Relaxed surfaces of LaYO2Cu2Se2 (Pmma)

Miller indices refer to the conventional cell with roughly a = 5.6 Å, b = 5.6 Å, c = 8.8 Å. A slab's termination, or an adsorbate's site, needn't be the most stable one. Unless it was free, the lattice is the bulk crystal's, which may come from another functional.

A (001) slab (4 Cu, 2 La, 4 O, 4 Se and 2 Y atoms), relaxed in r2SCAN:
16
Lattice="5.6109 0 0 0 5.6231 0 0 0 24.4372" pbc="T T F"
Cu 2.77 1.523 8.65
Cu 2.77 4.1 8.65
Se 4.599 2.812 8.915
Se 1.174 0 9.051
La 4.221 0 10.965
Y 1.361 2.812 11.157
O 2.79 1.452 12.192
O 5.596 1.452 12.245
O 2.79 4.172 12.192
O 5.596 4.172 12.245
Y 4.166 2.812 13.281
La 1.415 0 13.472
Se 3.979 0 15.386
Se 1.793 2.812 15.522
Cu 5.576 1.523 15.787
Cu 5.576 4.1 15.787

A (001) slab (8 Cu, 4 La, 8 O, 8 Se and 4 Y atoms), relaxed in r2SCAN with the first 20 atoms held:
32
Lattice="5.6109 5.6231 0 -5.6109 5.6231 0 0 0 24.4372" pbc="T T F"
Cu -2.841 4.1 7.4
Cu 2.77 4.1 7.4
Cu -2.841 7.146 7.4
Cu 2.77 7.146 7.4
Se -1.012 2.812 7.665
Se -1.012 8.435 7.665
Se -4.437 5.623 7.801
Se 1.174 5.623 7.801
La -1.39 5.623 9.715
La 4.221 5.623 9.715
Y 1.361 2.812 9.907
Y 1.361 8.435 9.907
O -2.821 4.172 10.942
O 2.79 4.172 10.942
O -2.821 7.075 10.942
O 2.79 7.075 10.942
O -0.015 1.452 10.995
O -0.015 4.172 10.995
O -0.015 7.075 10.995
O -0.015 9.795 10.995
Y -1.433 2.805 12.037
Y -1.427 8.444 11.995
La -4.166 5.59 12.228
La 1.373 5.662 12.252
Se -1.546 4.93 14.168
Se 0.774 8.494 14.165
Se 2.205 2.511 14.408
Se 3.656 6.41 14.369
Cu -0.652 10.206 14.472
Cu 0.373 3.849 14.592
Cu -1.036 7.134 14.578
Cu 0.199 1.404 14.667

A (001) slab (8 Cu, 4 La, 8 O, 8 Se and 4 Y atoms), relaxed in HSE06+D4 with the first 20 atoms held:
32
Lattice="5.6109 5.6231 0 -5.6109 5.6231 0 0 0 24.4372" pbc="T T F"
Cu -2.841 4.1 7.4
Cu 2.77 4.1 7.4
Cu -2.841 7.146 7.4
Cu 2.77 7.146 7.4
Se -1.012 2.812 7.665
Se -1.012 8.435 7.665
Se -4.437 5.623 7.801
Se 1.174 5.623 7.801
La -1.39 5.623 9.715
La 4.221 5.623 9.715
Y 1.361 2.812 9.907
Y 1.361 8.435 9.907
O -2.821 4.172 10.942
O 2.79 4.172 10.942
O -2.821 7.075 10.942
O 2.79 7.075 10.942
O -0.015 1.452 10.995
O -0.015 4.172 10.995
O -0.015 7.075 10.995
O -0.015 9.795 10.995
Y -1.437 2.812 12.019
Y -1.428 8.435 11.986
La -4.188 5.6 12.198
La 1.422 5.645 12.198
Se 0.748 8.454 14.091
Se 2.09 2.818 14.232
Se -1.886 4.853 14.258
Se 3.711 6.427 14.274
Cu -0.696 6.749 14.476
Cu -0.706 10.154 14.467
Cu 0.206 1.562 14.592
Cu 0.207 4.071 14.593
